Relaxed structures from a DFT study of H at the Σ11 (113)[1-10] symmetric tilt grain boundary in fcc Ir

They can include metastable forms and reference structures, such as a clean host or a free molecule. Learned potentials proposed many of the starting structures, and made any amorphous part.

A bicrystal and its third vector (HIr154), relaxed in r2SCAN:
155
Lattice="9.5158 -4.5086 0.0002 0 9.0173 -0.0001 0.0003 -0.0003 25.7825" pbc="T T T"
Ir 7.479 -2.274 0
Ir 0.681 2.236 0
Ir 3.399 2.235 0
Ir 6.118 2.234 0
Ir 8.838 2.235 0
Ir 2.041 6.744 0
Ir 4.759 6.743 0
Ir 2.04 0.207 1.291
Ir 4.759 0.206 1.291
Ir 7.478 0.207 1.291
Ir 0.681 4.716 1.291
Ir 3.4 4.716 1.291
Ir 6.119 4.715 1.29
Ir 8.838 4.715 1.291
Ir 6.119 -1.835 2.34
Ir 8.838 -1.835 2.34
Ir 2.041 2.674 2.34
Ir 4.759 2.674 2.34
Ir 7.478 2.674 2.34
Ir 0.681 7.183 2.34
Ir 3.4 7.183 2.34
Ir 0.681 0.623 3.557
Ir 3.4 0.623 3.556
Ir 6.119 0.623 3.555
Ir 8.837 0.623 3.556
Ir 2.04 5.132 3.557
Ir 4.759 5.132 3.555
Ir 7.477 5.132 3.556
Ir 4.76 -1.435 4.696
Ir 7.478 -1.435 4.696
Ir 0.681 3.073 4.696
Ir 3.4 3.073 4.696
Ir 6.117 3.073 4.695
Ir 8.837 3.073 4.695
Ir 2.042 7.582 4.695
Ir 8.837 -3.481 5.863
Ir 2.041 1.028 5.863
Ir 4.759 1.028 5.865
Ir 7.478 1.028 5.863
Ir 0.681 5.537 5.863
Ir 3.401 5.537 5.864
Ir 6.119 5.537 5.864
Ir 3.401 -1.024 7.016
Ir 6.119 -1.022 7.018
Ir 8.837 -1.023 7.018
Ir 2.04 3.485 7.018
Ir 4.759 3.487 7.019
Ir 7.475 3.485 7.013
Ir 0.68 7.993 7.016
Ir 7.478 -3.068 8.186
Ir 0.681 1.438 8.185
Ir 3.401 1.44 8.187
Ir 6.119 1.442 8.187
Ir 8.836 1.44 8.184
Ir 2.042 5.947 8.184
Ir 4.76 5.949 8.187
Ir 2.047 -0.621 9.316
Ir 4.764 -0.617 9.323
Ir 7.477 -0.617 9.327
Ir 0.681 3.889 9.327
Ir 3.403 3.891 9.327
Ir 6.118 3.892 9.327
Ir 8.831 3.892 9.316
Ir 6.12 -2.669 10.548
Ir 8.83 -2.665 10.532
Ir 2.048 1.846 10.525
Ir 4.761 1.84 10.546
Ir 7.475 1.844 10.544
Ir 0.681 6.337 10.531
Ir 3.403 6.35 10.543
Ir 0.672 -0.25 11.562
Ir 3.412 -0.208 11.591
Ir 6.118 -0.199 11.597
Ir 8.832 -0.195 11.59
Ir 2.046 4.315 11.591
Ir 4.763 4.31 11.597
Ir 7.479 4.308 11.596
Ir 4.763 -2.23 12.891
Ir 7.483 -2.228 12.891
H 1.359 0.741 12.891
Ir 3.411 2.292 12.891
Ir 6.116 2.279 12.891
Ir 8.835 2.273 12.891
Ir 0.674 2.361 12.891
Ir 2.045 6.775 12.891
Ir 0.672 -0.251 14.22
Ir 3.413 -0.209 14.191
Ir 6.118 -0.2 14.185
Ir 8.832 -0.196 14.192
Ir 2.047 4.315 14.191
Ir 4.763 4.309 14.185
Ir 7.479 4.308 14.186
Ir 6.12 -2.669 15.234
Ir 8.831 -2.666 15.25
Ir 4.762 1.84 15.236
Ir 7.476 1.843 15.237
Ir 0.681 6.337 15.25
Ir 3.404 6.35 15.239
Ir 2.048 1.846 15.257
Ir 2.048 -0.621 16.465
Ir 4.764 -0.617 16.459
Ir 7.477 -0.617 16.455
Ir 0.681 3.889 16.455
Ir 3.404 3.891 16.454
Ir 6.119 3.892 16.455
Ir 8.832 3.892 16.466
Ir 7.478 -3.069 17.596
Ir 0.682 1.437 17.596
Ir 3.401 1.439 17.595
Ir 6.12 1.441 17.595
Ir 8.837 1.439 17.598
Ir 2.042 5.946 17.598
Ir 4.76 5.949 17.595
Ir 3.402 -1.024 18.766
Ir 6.12 -1.023 18.764
Ir 8.838 -1.024 18.764
Ir 2.041 3.484 18.763
Ir 4.759 3.486 18.763
Ir 7.476 3.484 18.769
Ir 0.681 7.992 18.765
Ir 8.838 -3.481 19.919
Ir 2.041 1.028 19.919
Ir 4.759 1.028 19.917
Ir 7.478 1.028 19.918
Ir 0.682 5.536 19.918
Ir 3.401 5.537 19.918
Ir 6.12 5.536 19.918
Ir 4.761 -1.436 21.086
Ir 7.478 -1.436 21.086
Ir 0.682 3.073 21.086
Ir 3.401 3.073 21.086
Ir 6.118 3.072 21.087
Ir 8.837 3.072 21.087
Ir 2.042 7.581 21.086
Ir 0.681 0.622 22.225
Ir 3.401 0.622 22.226
Ir 6.119 0.622 22.227
Ir 8.838 0.622 22.226
Ir 2.041 5.131 22.225
Ir 4.76 5.131 22.227
Ir 7.478 5.131 22.226
Ir 6.12 -1.836 23.442
Ir 8.838 -1.836 23.442
Ir 2.041 2.673 23.441
Ir 4.759 2.673 23.442
Ir 7.478 2.673 23.442
Ir 0.682 7.182 23.441
Ir 3.4 7.182 23.441
Ir 2.041 0.206 24.491
Ir 4.76 0.206 24.491
Ir 7.478 0.206 24.491
Ir 0.682 4.715 24.491
Ir 3.4 4.715 24.491
Ir 6.119 4.714 24.491
Ir 8.838 4.715 24.491

A bicrystal and its third vector (HIr66), relaxed in r2SCAN:
67
Lattice="4.0782 -4.5086 0 4.0782 4.5086 0 0 -0.0002 25.8105" pbc="T T T"
Ir 4.759 -2.278 0
Ir 3.4 2.232 0
Ir 6.119 2.231 0
Ir 2.04 0.205 1.292
Ir 4.759 0.206 1.292
Ir 7.478 0.206 1.292
Ir 3.399 -1.835 2.342
Ir 6.119 -1.836 2.341
Ir 4.759 2.673 2.342
Ir 0.68 0.62 3.557
Ir 3.399 0.62 3.557
Ir 6.119 0.621 3.556
Ir 2.04 -1.437 4.695
Ir 4.759 -1.437 4.694
Ir 3.4 3.072 4.695
Ir 3.4 -3.481 5.865
Ir 2.04 1.028 5.865
Ir 4.759 1.028 5.866
Ir 3.4 -1.024 7.018
Ir 6.116 -1.024 7.014
Ir 4.758 3.484 7.018
Ir 4.76 -3.071 8.19
Ir 3.398 1.44 8.188
Ir 6.12 1.44 8.187
Ir 2.046 -0.617 9.32
Ir 4.762 -0.616 9.325
Ir 7.474 -0.613 9.32
Ir 3.395 -2.664 10.537
Ir 2.046 1.849 10.531
Ir 4.76 1.828 10.541
Ir 0.674 -0.245 11.57
Ir 3.407 -0.201 11.594
Ir 6.124 -0.192 11.6
Ir 2.046 -2.235 12.906
Ir 4.753 -2.143 12.906
H 1.351 0.743 12.906
Ir 3.412 2.29 12.906
Ir 0.674 -0.245 14.241
Ir 3.407 -0.201 14.217
Ir 6.124 -0.193 14.211
Ir 3.396 -2.664 15.274
Ir 2.046 1.849 15.28
Ir 4.76 1.828 15.27
Ir 2.047 -0.617 16.491
Ir 4.762 -0.616 16.486
Ir 7.474 -0.614 16.492
Ir 4.76 -3.071 17.621
Ir 3.398 1.44 17.623
Ir 6.12 1.44 17.624
Ir 3.4 -1.024 18.794
Ir 6.116 -1.024 18.798
Ir 4.759 3.484 18.793
Ir 3.4 -3.481 19.946
Ir 2.04 1.027 19.946
Ir 4.759 1.027 19.945
Ir 2.041 -1.437 21.116
Ir 4.759 -1.437 21.117
Ir 3.4 3.072 21.116
Ir 0.681 0.62 22.254
Ir 3.399 0.62 22.254
Ir 6.119 0.62 22.255
Ir 3.399 -1.836 23.47
Ir 6.119 -1.836 23.47
Ir 4.759 2.673 23.469
Ir 2.04 0.205 24.519
Ir 4.759 0.206 24.519
Ir 7.478 0.206 24.519

A bicrystal and its third vector (HIr22), relaxed in r2SCAN:
23
Lattice="2.7188 0 0 1.3594 4.5086 0.0001 0.0001 0.0003 25.9345" pbc="T T T"
Ir 0.684 2.233 0
Ir 2.044 0.209 1.293
Ir 2.044 2.675 2.342
Ir 0.683 0.623 3.557
Ir 3.404 3.074 4.695
Ir 2.043 1.03 5.869
Ir 2.04 3.482 7.014
Ir 0.685 1.435 8.191
Ir 3.406 3.893 9.313
Ir 2.046 1.843 10.529
Ir 2.051 4.273 11.581
H 1.262 0.744 12.968
Ir 3.416 2.39 12.968
Ir 2.051 4.273 14.355
Ir 2.046 1.844 15.406
Ir 3.406 3.894 16.622
Ir 0.685 1.435 17.744
Ir 2.041 3.483 18.921
Ir 2.043 1.031 20.067
Ir 3.404 3.074 21.24
Ir 0.684 0.623 22.379
Ir 2.044 2.676 23.594
Ir 2.044 0.209 24.643
